Relaxed crystal structures

CaGaTi(PO4)3 (R3c), relaxed in r2SCAN+U:
{"group": "R3c", "cell": {"a": 8.511, "c": 21.67}, "sites": [["Ca", "6a", 0, 0, -0.0011], ["Ga", "6a", 0, 0, 0.1442], ["Ti", "6a", 0, 0, 0.3505], ["P", "18b", 0.0027, 0.2912, 0.2461], ["O", "18b", 0.0192, 0.2029, 0.188], ["O", "18b", 0.0271, 0.1893, 0.9128], ["O", "18b", 0.1521, 0.4721, 0.9716], ["O", "18b", 0.1686, 0.4815, 0.2492]]}

Li5Ni2(PO4)3 (P-1), relaxed in r2SCAN+U:
{"group": "P-1", "cell": {"a": 8.214, "b": 8.222, "c": 9.2, "alpha": 63.09, "beta": 63.23, "gamma": 59.85}, "sites": [["Li", "2i", -0.007, 0.2927, 0.0942], ["Li", "2i", 0.1907, 0.7819, 0.5986], ["Li", "2i", 0.2274, 0.5758, 0.363], ["Li", "2i", 0.3378, 1.0114, 0.9005], ["Li", "2i", 0.4323, 0.1878, 0.5982], ["Ni", "2i", 0.1514, 0.1606, 0.5355], ["Ni", "2i", 0.3623, 0.3566, 0.9318], ["P", "2i", 0.0548, 0.4543, 0.7388], ["P", "2i", 0.246, 0.954, 0.2547], ["P", "2i", 0.4458, 0.7574, 0.7531], ["O", "2i", 0.0007, 0.664, 0.3068], ["O", "2i", 0.0224, 0.0089, 0.3093], ["O", "2i", 0.0675, 0.6438, 0.5892], ["O", "2i", 0.0885, 0.489, 0.098], ["O", "2i", 0.2605, 0.327, 0.7693], ["O", "2i", 0.3014, 0.9622, 0.3916], ["O", "2i", 0.2932, 0.1026, 0.0797], ["O", "2i", 0.3318, 0.982, 0.6919], ["O", "2i", 0.3215, 0.6475, 0.7802], ["O", "2i", 0.3602, 0.3023, 0.3901], ["O", "2i", 0.3642, 0.7457, 0.2377], ["O", "2i", 0.4778, 0.7219, 0.9164]]}

Li5Ni2(PO4)3 (P21/m), relaxed in r2SCAN+U:
{"group": "P2_1/m", "cell": {"a": 16.878, "b": 5.766, "c": 4.824, "beta": 94.6}, "sites": [["Li", "4f", 0.1162, 0.017, 0.8615], ["Li", "2e", 0.0309, 0.75, 0.1618], ["Li", "4f", 0.3274, 0.0143, 0.5294], ["Ni", "2e", 0.167, 0.75, 0.4307], ["Ni", "2e", 0.4966, 0.25, 0.6122], ["P", "2e", 0.0551, 0.25, 0.3487], ["P", "2e", 0.2621, 0.75, 0.8845], ["P", "2e", 0.3976, 0.25, 0.1441], ["O", "4f", 0.0949, 0.0267, 0.2425], ["O", "2e", 0.9667, 0.25, 0.2336], ["O", "2e", 0.0615, 0.25, 0.666], ["O", "2e", 0.257, 0.75, 0.1998], ["O", "4f", 0.2147, 0.9583, 0.7381], ["O", "2e", 0.3451, 0.75, 0.79], ["O", "2e", 0.4008, 0.25, 0.8277], ["O", "4f", 0.4426, 0.0397, 0.2926], ["O", "2e", 0.3142, 0.25, 0.2384]]}

MgNi4O8 (R3m), relaxed in r2SCAN+U:
{"group": "R3m", "cell": {"a": 5.634, "c": 14.458}, "sites": [["Mg", "3a", 0, 0, 0.377], ["Ni", "3a", 0, 0, -0.0018], ["Ni", "9b", 0.4978, 0.5022, 0.5007], ["O", "3a", 0, 0, 0.2357], ["O", "3a", 0, 0, 0.7686], ["O", "9b", 0.1507, 0.8493, 0.0942], ["O", "9b", 0.8484, 0.1516, 0.9032]]}

MgZnNi3O8 (R3m), relaxed in r2SCAN+U:
{"group": "R3m", "cell": {"a": 5.633, "c": 14.682}, "sites": [["Mg", "3a", 0, 0, 0.377], ["Zn", "3a", 0, 0, -0.0016], ["Ni", "9b", 0.4978, 0.5022, 0.5004], ["O", "3a", 0, 0, 0.2348], ["O", "3a", 0, 0, 0.7694], ["O", "9b", 0.1519, 0.8481, 0.0952], ["O", "9b", 0.8467, 0.1533, 0.9008]]}
